Relaxed structures from a DFT study of these cases:
- the Cu-In pair (Cu on Ag's site and In on Ag's site) in Ag (Fm-3m); 108-site supercell
- Cu on Ag's site in Ag (Fm-3m); 108-site supercell
- In on Ag's site in Ag (Fm-3m); 108-site supercell

They can include metastable forms, forms that only their symmetry keeps from distorting, and reference structures, such as a clean host or a free molecule. Many lattices were held, and may come from another functional. Learned potentials proposed many of the starting structures, and made any amorphous part.

A supercell with Cu in place of Ag (107 Ag and 1 Cu atoms), relaxed in r2SCAN:
108
Lattice="0 -12.3201 0 -12.3201 0 0 0 0 -12.3201" pbc="T T T"
Ag -8.221 -12.316 -12.316
Ag -4.099 -12.316 -12.316
Ag 0 -12.287 -12.287
Ag -10.3 -10.267 -12.287
Ag -2.02 -10.267 -12.287
Ag -8.221 -8.218 -12.316
Ag -4.099 -8.218 -12.316
Ag 0 -8.246 -12.287
Ag -10.271 -6.168 -12.316
Ag -6.16 -6.162 -12.318
Ag -2.049 -6.168 -12.316
Ag -8.216 -4.107 -12.318
Ag -4.105 -4.107 -12.318
Ag -6.16 -2.051 -12.318
Ag -10.271 -2.045 -12.316
Ag -2.049 -2.045 -12.316
Ag -10.3 -12.287 -10.267
Ag -2.02 -12.287 -10.267
Ag -8.21 -10.267 -10.267
Ag -4.11 -10.267 -10.267
Cu 0 -10.267 -10.267
Ag -10.3 -8.246 -10.267
Ag -6.16 -8.213 -10.267
Ag -2.02 -8.246 -10.267
Ag -8.222 -6.168 -10.267
Ag -4.098 -6.168 -10.267
Ag 0 -6.157 -10.267
Ag -10.266 -4.107 -10.267
Ag -6.16 -4.107 -10.267
Ag -2.054 -4.107 -10.267
Ag 0 -2.057 -10.267
Ag -8.222 -2.045 -10.267
Ag -4.098 -2.045 -10.267
Ag -6.16 -0.001 -10.267
Ag -8.221 -12.316 -8.218
Ag -4.099 -12.316 -8.218
Ag 0 -12.287 -8.246
Ag -10.3 -10.267 -8.246
Ag -6.16 -10.267 -8.213
Ag -2.02 -10.267 -8.246
Ag -8.221 -8.218 -8.218
Ag -4.099 -8.218 -8.218
Ag 0 -8.246 -8.246
Ag -10.271 -6.168 -8.218
Ag -6.16 -6.162 -8.216
Ag -2.049 -6.168 -8.218
Ag -8.216 -4.107 -8.216
Ag -4.105 -4.107 -8.216
Ag 0 -4.107 -8.213
Ag -6.16 -2.051 -8.216
Ag -10.271 -2.045 -8.218
Ag -2.049 -2.045 -8.218
Ag -10.271 -12.316 -6.168
Ag -6.16 -12.318 -6.162
Ag -2.049 -12.316 -6.168
Ag -8.222 -10.267 -6.168
Ag -4.098 -10.267 -6.168
Ag 0 -10.267 -6.157
Ag -10.271 -8.218 -6.168
Ag -6.16 -8.216 -6.162
Ag -2.049 -8.218 -6.168
Ag -8.216 -6.162 -6.162
Ag -4.105 -6.162 -6.162
Ag 0 -6.168 -6.168
Ag -10.269 -4.107 -6.162
Ag -6.16 -4.107 -6.161
Ag -2.051 -4.107 -6.162
Ag -8.216 -2.051 -6.162
Ag -4.105 -2.051 -6.162
Ag 0 -2.045 -6.168
Ag -8.216 -12.318 -4.107
Ag -4.105 -12.318 -4.107
Ag -10.266 -10.267 -4.107
Ag -6.16 -10.267 -4.107
Ag -2.054 -10.267 -4.107
Ag -8.216 -8.216 -4.107
Ag -4.105 -8.216 -4.107
Ag 0 -8.213 -4.107
Ag -10.269 -6.162 -4.107
Ag -6.16 -6.161 -4.107
Ag -2.051 -6.162 -4.107
Ag -8.215 -4.107 -4.107
Ag -4.105 -4.107 -4.107
Ag 0 -4.107 -4.107
Ag -10.269 -2.051 -4.107
Ag -6.16 -2.052 -4.107
Ag -2.051 -2.051 -4.107
Ag 0 -0.001 -4.107
Ag -6.16 -12.318 -2.051
Ag 0 -10.267 -2.057
Ag -6.16 -8.216 -2.051
Ag -8.216 -6.162 -2.051
Ag -4.105 -6.162 -2.051
Ag -10.269 -4.107 -2.051
Ag -6.16 -4.107 -2.052
Ag -2.051 -4.107 -2.051
Ag -8.216 -2.051 -2.051
Ag -4.105 -2.051 -2.051
Ag -10.271 -12.316 -2.045
Ag -2.049 -12.316 -2.045
Ag -8.222 -10.267 -2.045
Ag -4.098 -10.267 -2.045
Ag -10.271 -8.218 -2.045
Ag -2.049 -8.218 -2.045
Ag 0 -6.168 -2.045
Ag 0 -2.045 -2.045
Ag -6.16 -10.267 -0.001
Ag 0 -4.107 -0.001

A supercell with In in place of Ag (107 Ag and 1 In atoms), relaxed in r2SCAN:
108
Lattice="0 -12.3201 0 -12.3201 0 0 0 0 -12.3201" pbc="T T T"
Ag -8.203 -10.267 -10.267
Ag -4.117 -10.267 -10.267
In 0 -10.267 -10.267
Ag -10.248 -8.195 -10.267
Ag -6.16 -8.207 -10.267
Ag -2.072 -8.195 -10.267
Ag -8.209 -6.156 -10.267
Ag -4.111 -6.156 -10.267
Ag 0 -6.15 -10.267
Ag -10.26 -4.107 -10.267
Ag -6.16 -4.107 -10.267
Ag -2.06 -4.107 -10.267
Ag -8.209 -2.058 -10.267
Ag -4.111 -2.058 -10.267
Ag 0 -2.064 -10.267
Ag -10.248 -0.018 -10.267
Ag -6.16 -0.006 -10.267
Ag -2.072 -0.018 -10.267
Ag -10.248 -10.267 -8.195
Ag -6.16 -10.267 -8.207
Ag -2.072 -10.267 -8.195
Ag -8.21 -8.21 -8.21
Ag -4.11 -8.21 -8.21
Ag 0 -8.195 -8.195
Ag -10.264 -6.156 -8.21
Ag -6.16 -6.157 -8.212
Ag -2.057 -6.156 -8.21
Ag -8.211 -4.107 -8.212
Ag -4.11 -4.107 -8.212
Ag 0 -4.107 -8.207
Ag -10.264 -2.057 -8.21
Ag -6.16 -2.056 -8.212
Ag -2.057 -2.057 -8.21
Ag -8.21 -0.003 -8.21
Ag -4.11 -0.003 -8.21
Ag 0 -0.018 -8.195
Ag -8.209 -10.267 -6.156
Ag -4.111 -10.267 -6.156
Ag -10.264 -8.21 -6.156
Ag -6.16 -8.212 -6.157
Ag -2.057 -8.21 -6.156
Ag -8.211 -6.158 -6.158
Ag -4.109 -6.158 -6.158
Ag 0 -6.156 -6.156
Ag -10.266 -4.107 -6.157
Ag -6.16 -4.107 -6.159
Ag -2.055 -4.107 -6.157
Ag -8.211 -2.055 -6.158
Ag -4.109 -2.055 -6.158
Ag 0 -2.058 -6.156
Ag -10.264 -0.003 -6.156
Ag -6.16 -0.001 -6.157
Ag -2.057 -0.003 -6.156
Ag 0 -10.267 -6.15
Ag -10.26 -10.267 -4.107
Ag -6.16 -10.267 -4.107
Ag -2.06 -10.267 -4.107
Ag -8.211 -8.212 -4.107
Ag -4.11 -8.212 -4.107
Ag 0 -8.207 -4.107
Ag -10.266 -6.157 -4.107
Ag -6.16 -6.159 -4.107
Ag -2.055 -6.157 -4.107
Ag -8.212 -4.107 -4.107
Ag -4.108 -4.107 -4.107
Ag 0 -4.107 -4.107
Ag -10.266 -2.056 -4.107
Ag -6.16 -2.055 -4.107
Ag -2.055 -2.056 -4.107
Ag -8.211 -0.001 -4.107
Ag -4.11 -0.001 -4.107
Ag 0 -0.006 -4.107
Ag -8.209 -10.267 -2.058
Ag -4.111 -10.267 -2.058
Ag 0 -10.267 -2.064
Ag -10.264 -8.21 -2.057
Ag -6.16 -8.212 -2.056
Ag -2.057 -8.21 -2.057
Ag -8.211 -6.158 -2.055
Ag -4.109 -6.158 -2.055
Ag 0 -6.156 -2.058
Ag -10.266 -4.107 -2.056
Ag -6.16 -4.107 -2.055
Ag -2.055 -4.107 -2.056
Ag -8.211 -2.055 -2.055
Ag -4.109 -2.055 -2.055
Ag 0 -2.058 -2.058
Ag -10.264 -0.003 -2.057
Ag -6.16 -0.001 -2.056
Ag -2.057 -0.003 -2.057
Ag -10.248 -10.267 -0.018
Ag -6.16 -10.267 -0.006
Ag -2.072 -10.267 -0.018
Ag -8.21 -8.21 -0.003
Ag -4.11 -8.21 -0.003
Ag 0 -8.195 -0.018
Ag -10.264 -6.156 -0.003
Ag -6.16 -6.157 -0.001
Ag -2.057 -6.156 -0.003
Ag -8.211 -4.107 -0.001
Ag -4.11 -4.107 -0.001
Ag 0 -4.107 -0.006
Ag -10.264 -2.057 -0.003
Ag -6.16 -2.056 -0.001
Ag -2.057 -2.057 -0.003
Ag -8.21 -0.003 -0.003
Ag -4.11 -0.003 -0.003
Ag 0 -0.018 -0.018

A supercell with Cu in place of Ag and In in place of Ag (106 Ag, 1 Cu and 1 In atoms), relaxed in r2SCAN:
108
Lattice="0 -12.3201 0 -12.3201 0 0 0 0 -12.3201" pbc="T T T"
Ag -2.022 -10.263 -12.289
Ag -4.098 -8.215 -12.314
Ag -0.003 -8.245 -12.289
Ag -6.159 -6.161 -12.316
Ag -2.052 -6.169 -12.314
Ag -8.215 -4.108 -12.318
Ag -4.106 -4.108 -12.316
Ag -6.158 -2.052 -12.318
In -10.309 -12.277 -10.267
Ag -2.025 -12.288 -10.267
Ag -4.107 -10.261 -10.267
Cu -0.015 -10.251 -10.267
Ag -8.192 -10.25 -10.267
Ag -10.299 -8.242 -10.267
Ag -6.156 -8.21 -10.267
Ag -2.018 -8.249 -10.267
Ag -8.217 -6.171 -10.267
Ag -4.098 -6.168 -10.267
Ag -0.006 -6.16 -10.267
Ag -10.266 -4.117 -10.267
Ag -6.16 -4.107 -10.267
Ag -2.057 -4.111 -10.267
Ag -8.212 -2.055 -10.267
Ag -0.017 -2.074 -10.267
Ag -4.096 -2.05 -10.267
Ag -6.15 -0.001 -10.267
Ag -8.206 -12.316 -8.201
Ag -4.096 -12.315 -8.213
Ag -0.018 -12.291 -8.214
Ag -6.156 -10.264 -8.21
Ag -2.022 -10.263 -8.244
Ag -10.296 -10.249 -8.214
Ag -8.218 -8.216 -8.214
Ag -4.098 -8.215 -8.22
Ag -0.003 -8.245 -8.244
Ag -10.272 -6.171 -8.213
Ag -6.159 -6.161 -8.218
Ag -2.052 -6.169 -8.22
Ag -8.215 -4.108 -8.216
Ag -4.106 -4.108 -8.218
Ag -0.003 -4.111 -8.21
Ag -10.271 -2.061 -8.201
Ag -6.158 -2.052 -8.216
Ag -2.05 -2.049 -8.214
Ag -10.27 -12.317 -6.151
Ag -6.155 -12.317 -6.16
Ag -2.056 -12.315 -6.161
Ag -8.215 -10.262 -6.161
Ag -4.099 -10.264 -6.167
Ag -10.272 -8.211 -6.161
Ag -6.158 -8.211 -6.162
Ag -2.054 -8.213 -6.167
Ag -8.215 -6.161 -6.161
Ag -4.107 -6.159 -6.164
Ag -0.003 -6.168 -6.167
Ag -10.269 -4.111 -6.16
Ag -6.16 -4.107 -6.163
Ag -2.056 -4.109 -6.162
Ag -8.212 -2.054 -6.16
Ag -4.106 -2.052 -6.161
Ag -0.004 -2.051 -6.161
Ag -0.006 -10.26 -6.148
Ag -8.206 -12.318 -4.107
Ag -4.107 -12.317 -4.107
Ag -10.266 -10.257 -4.107
Ag -6.155 -10.263 -4.107
Ag -2.063 -10.262 -4.107
Ag -8.213 -8.209 -4.107
Ag -4.107 -8.21 -4.107
Ag -0.005 -8.204 -4.107
Ag -10.27 -6.16 -4.107
Ag -6.161 -6.158 -4.107
Ag -2.056 -6.159 -4.107
Ag -8.214 -4.109 -4.107
Ag -4.109 -4.106 -4.107
Ag -0.004 -4.112 -4.107
Ag -10.269 -2.061 -4.107
Ag -6.158 -2.053 -4.107
Ag -2.058 -2.054 -4.107
Ag -0.009 -0.001 -4.107
Ag -10.27 -12.317 -2.062
Ag -6.155 -12.317 -2.053
Ag -2.056 -12.315 -2.052
Ag -8.215 -10.262 -2.052
Ag -0.006 -10.26 -2.066
Ag -10.272 -8.211 -2.052
Ag -6.158 -8.211 -2.051
Ag -8.215 -6.161 -2.052
Ag -10.269 -4.111 -2.053
Ag -6.16 -4.107 -2.05
Ag -2.056 -4.109 -2.051
Ag -8.212 -2.054 -2.053
Ag -4.106 -2.052 -2.052
Ag -0.004 -2.051 -2.052
Ag -4.099 -10.264 -2.046
Ag -2.054 -8.213 -2.046
Ag -4.107 -6.159 -2.049
Ag -0.003 -6.168 -2.046
Ag -8.206 -12.316 -0.012
Ag -4.096 -12.315 0
Ag -0.018 -12.291 0.001
Ag -6.156 -10.264 -0.003
Ag -10.296 -10.249 0.001
Ag -8.218 -8.216 0.001
Ag -10.272 -6.171 0
Ag -0.003 -4.111 -0.003
Ag -10.271 -2.061 -0.012
Ag -2.05 -2.049 0.001

A supercell with Cu in place of Ag and In in place of Ag (106 Ag, 1 Cu and 1 In atoms), relaxed in r2SCAN:
108
Lattice="0 -12.3201 0 -12.3201 0 0 0 0 -12.3201" pbc="T T T"
Ag -12.312 -12.294 -12.294
Ag -8.225 -12.318 -12.318
Ag -10.3 -10.267 -12.294
Ag -1.996 -10.267 -12.303
Ag -12.312 -8.239 -12.294
Ag -8.225 -8.216 -12.318
Ag -10.271 -6.164 -12.317
Ag -8.219 -4.107 -12.319
Ag -10.271 -2.049 -12.317
Ag -10.3 -12.294 -10.267
Ag -1.996 -12.303 -10.267
Cu -12.293 -10.267 -10.267
Ag -8.219 -10.267 -10.267
In -4.106 -10.267 -10.267
Ag -10.3 -8.239 -10.267
Ag -6.175 -8.195 -10.267
Ag -1.996 -8.23 -10.267
Ag -12.314 -6.151 -10.267
Ag -8.226 -6.166 -10.267
Ag -4.096 -6.158 -10.267
Ag -10.265 -4.107 -10.267
Ag -6.167 -4.107 -10.267
Ag -2.047 -4.107 -10.267
Ag -12.314 -2.063 -10.267
Ag -4.096 -2.055 -10.267
Ag -8.226 -2.048 -10.267
Ag -6.175 -0.019 -10.267
Ag -12.312 -12.294 -8.239
Ag -8.225 -12.318 -8.216
Ag -10.3 -10.267 -8.239
Ag -6.175 -10.267 -8.195
Ag -1.996 -10.267 -8.23
Ag -12.312 -8.239 -8.239
Ag -8.225 -8.216 -8.216
Ag -4.095 -8.201 -8.201
Ag -10.271 -6.164 -8.216
Ag -6.163 -6.16 -8.213
Ag -2.044 -6.164 -8.214
Ag -12.318 -4.107 -8.21
Ag -8.219 -4.107 -8.215
Ag -4.105 -4.107 -8.21
Ag -6.163 -2.054 -8.213
Ag -10.271 -2.049 -8.216
Ag -2.044 -2.049 -8.214
Ag -4.095 -0.013 -8.201
Ag -10.271 -12.317 -6.164
Ag -12.314 -10.267 -6.151
Ag -8.226 -10.267 -6.166
Ag -4.096 -10.267 -6.158
Ag -10.271 -8.216 -6.164
Ag -6.163 -8.213 -6.16
Ag -2.044 -8.214 -6.164
Ag -8.22 -6.161 -6.161
Ag -4.107 -6.159 -6.159
Ag 0 -6.165 -6.165
Ag -10.272 -4.107 -6.161
Ag -6.164 -4.107 -6.159
Ag -2.055 -4.107 -6.159
Ag -8.22 -2.053 -6.161
Ag -4.107 -2.055 -6.159
Ag 0 -2.049 -6.165
Ag -6.163 -0.001 -6.16
Ag -2.044 0.001 -6.164
Ag -8.219 -12.319 -4.107
Ag -10.265 -10.267 -4.107
Ag -6.167 -10.267 -4.107
Ag -2.047 -10.267 -4.107
Ag -12.318 -8.21 -4.107
Ag -8.219 -8.215 -4.107
Ag -4.105 -8.21 -4.107
Ag -10.272 -6.161 -4.107
Ag -6.164 -6.159 -4.107
Ag -2.055 -6.159 -4.107
Ag -8.221 -4.107 -4.107
Ag -4.111 -4.107 -4.107
Ag -0.004 -4.107 -4.107
Ag -10.272 -2.052 -4.107
Ag -6.164 -2.054 -4.107
Ag -2.055 -2.055 -4.107
Ag -12.318 -0.003 -4.107
Ag -4.105 -0.004 -4.107
Ag -12.314 -10.267 -2.063
Ag -4.096 -10.267 -2.055
Ag -6.163 -8.213 -2.054
Ag -8.22 -6.161 -2.053
Ag -4.107 -6.159 -2.055
Ag -10.272 -4.107 -2.052
Ag -6.164 -4.107 -2.054
Ag -2.055 -4.107 -2.055
Ag -8.22 -2.053 -2.053
Ag -4.107 -2.055 -2.055
Ag -6.163 -0.001 -2.054
Ag -10.271 -12.317 -2.049
Ag -8.226 -10.267 -2.048
Ag -10.271 -8.216 -2.049
Ag -2.044 -8.214 -2.049
Ag 0 -6.165 -2.049
Ag 0 -2.049 -2.049
Ag -2.044 0.001 -2.049
Ag -6.175 -10.267 -0.019
Ag -4.095 -8.201 -0.013
Ag -6.163 -6.16 -0.001
Ag -2.044 -6.164 0.001
Ag -12.318 -4.107 -0.003
Ag -4.105 -4.107 -0.004
Ag -6.163 -2.054 -0.001
Ag -2.044 -2.049 0.001
Ag -4.095 -0.013 -0.013

A supercell with Cu in place of Ag and In in place of Ag (106 Ag, 1 Cu and 1 In atoms), relaxed in r2SCAN:
108
Lattice="0 -12.3201 0 -12.3201 0 0 0 0 -12.3201" pbc="T T T"
Ag -8.205 -12.315 -12.296
Ag -4.101 -12.315 -12.307
Ag -0.016 -12.285 -12.264
Ag -10.302 -10.251 -12.264
Ag -6.158 -10.262 -12.318
Ag -2.026 -10.262 -12.281
Ag -8.22 -8.214 -12.311
Ag -4.1 -8.213 -12.315
Ag -0.004 -8.24 -12.281
Ag -10.272 -6.166 -12.307
Ag -2.053 -6.166 -12.315
Ag -8.213 -4.109 -12.316
Ag -0.005 -4.109 -12.318
Ag -10.272 -2.062 -12.296
Ag -6.158 -2.054 -12.316
Ag -2.053 -2.047 -12.311
Ag -10.296 -12.291 -10.252
Ag -2.028 -12.289 -10.259
Ag -8.206 -10.262 -10.261
Ag -4.111 -10.264 -10.263
Cu -0.002 -10.264 -10.262
Ag -10.298 -8.238 -10.259
Ag -6.158 -8.209 -10.266
Ag -2.025 -8.241 -10.263
Ag -8.219 -6.167 -10.265
Ag -4.1 -6.167 -10.269
Ag -0.002 -6.155 -10.263
Ag -10.265 -4.111 -10.262
Ag -6.157 -4.109 -10.267
Ag -2.058 -4.109 -10.266
Ag -8.217 -2.05 -10.262
Ag -0.004 -2.06 -10.261
Ag -4.1 -2.048 -10.265
Ag -6.156 -0.001 -10.262
Ag -8.213 -12.317 -8.217
Ag -4.099 -12.317 -8.218
Ag -0.007 -12.288 -8.244
Ag -10.299 -10.259 -8.244
Ag -6.155 -10.265 -8.213
Ag -2.024 -10.265 -8.246
Ag -8.217 -8.213 -8.218
Ag -4.098 -8.216 -8.219
Ag -0.001 -8.243 -8.246
Ag -10.27 -6.168 -8.218
Ag -6.156 -6.163 -8.217
Ag -2.051 -6.168 -8.219
Ag -8.212 -4.111 -8.216
Ag -4.104 -4.11 -8.217
Ag -0.002 -4.111 -8.213
Ag -10.27 -2.054 -8.217
Ag -6.155 -2.055 -8.216
Ag -2.053 -2.05 -8.218
Ag -10.272 -12.315 -6.179
Ag -6.154 -12.318 -6.167
Ag -2.054 -12.317 -6.172
Ag -8.216 -10.262 -6.172
Ag -4.096 -10.267 -6.172
Ag -0.003 -10.263 -6.16
Ag -10.27 -8.213 -6.172
Ag -6.155 -8.214 -6.164
Ag -2.05 -8.217 -6.17
Ag -8.212 -6.163 -6.165
Ag -4.103 -6.164 -6.163
Ag 0 -6.17 -6.172
Ag -10.268 -4.113 -6.167
Ag -6.156 -4.11 -6.164
Ag -2.053 -4.112 -6.164
Ag -8.211 -2.055 -6.166
Ag -4.104 -2.055 -6.165
Ag -0.005 -2.051 -6.172
Ag -8.198 -12.316 -4.127
Ag -4.104 -12.318 -4.113
Ag -6.155 -10.263 -4.11
Ag -2.058 -10.264 -4.109
Ag -10.266 -10.247 -4.125
Ag -8.211 -8.211 -4.11
Ag -4.103 -8.214 -4.108
Ag -0.003 -8.209 -4.109
Ag -10.269 -6.163 -4.113
Ag -6.156 -6.162 -4.108
Ag -2.053 -6.164 -4.108
Ag -8.212 -4.11 -4.112
Ag -4.105 -4.111 -4.108
Ag -0.004 -4.112 -4.11
Ag -10.271 -2.069 -4.127
Ag -6.157 -2.055 -4.112
Ag -2.056 -2.056 -4.11
Ag -0.02 -0.001 -4.125
Ag -6.151 -12.316 -2.052
Ag -0.019 -10.247 -2.054
Ag -6.157 -8.211 -2.052
Ag -8.21 -6.161 -2.052
Ag -4.105 -6.162 -2.053
Ag -10.271 -4.116 -2.052
Ag -6.157 -4.109 -2.055
Ag -2.056 -4.11 -2.052
Ag -8.2 -2.066 -2.053
Ag -4.106 -2.057 -2.052
In -10.273 -12.313 -2.045
Ag -2.06 -12.314 -2.043
Ag -4.098 -10.259 -2.043
Ag -8.205 -10.247 -2.045
Ag -10.272 -8.207 -2.043
Ag -2.053 -8.213 -2.044
Ag -0.008 -6.168 -2.043
Ag -0.019 -2.061 -2.045
Ag -6.158 -6.161 0
Ag -4.106 -4.109 0
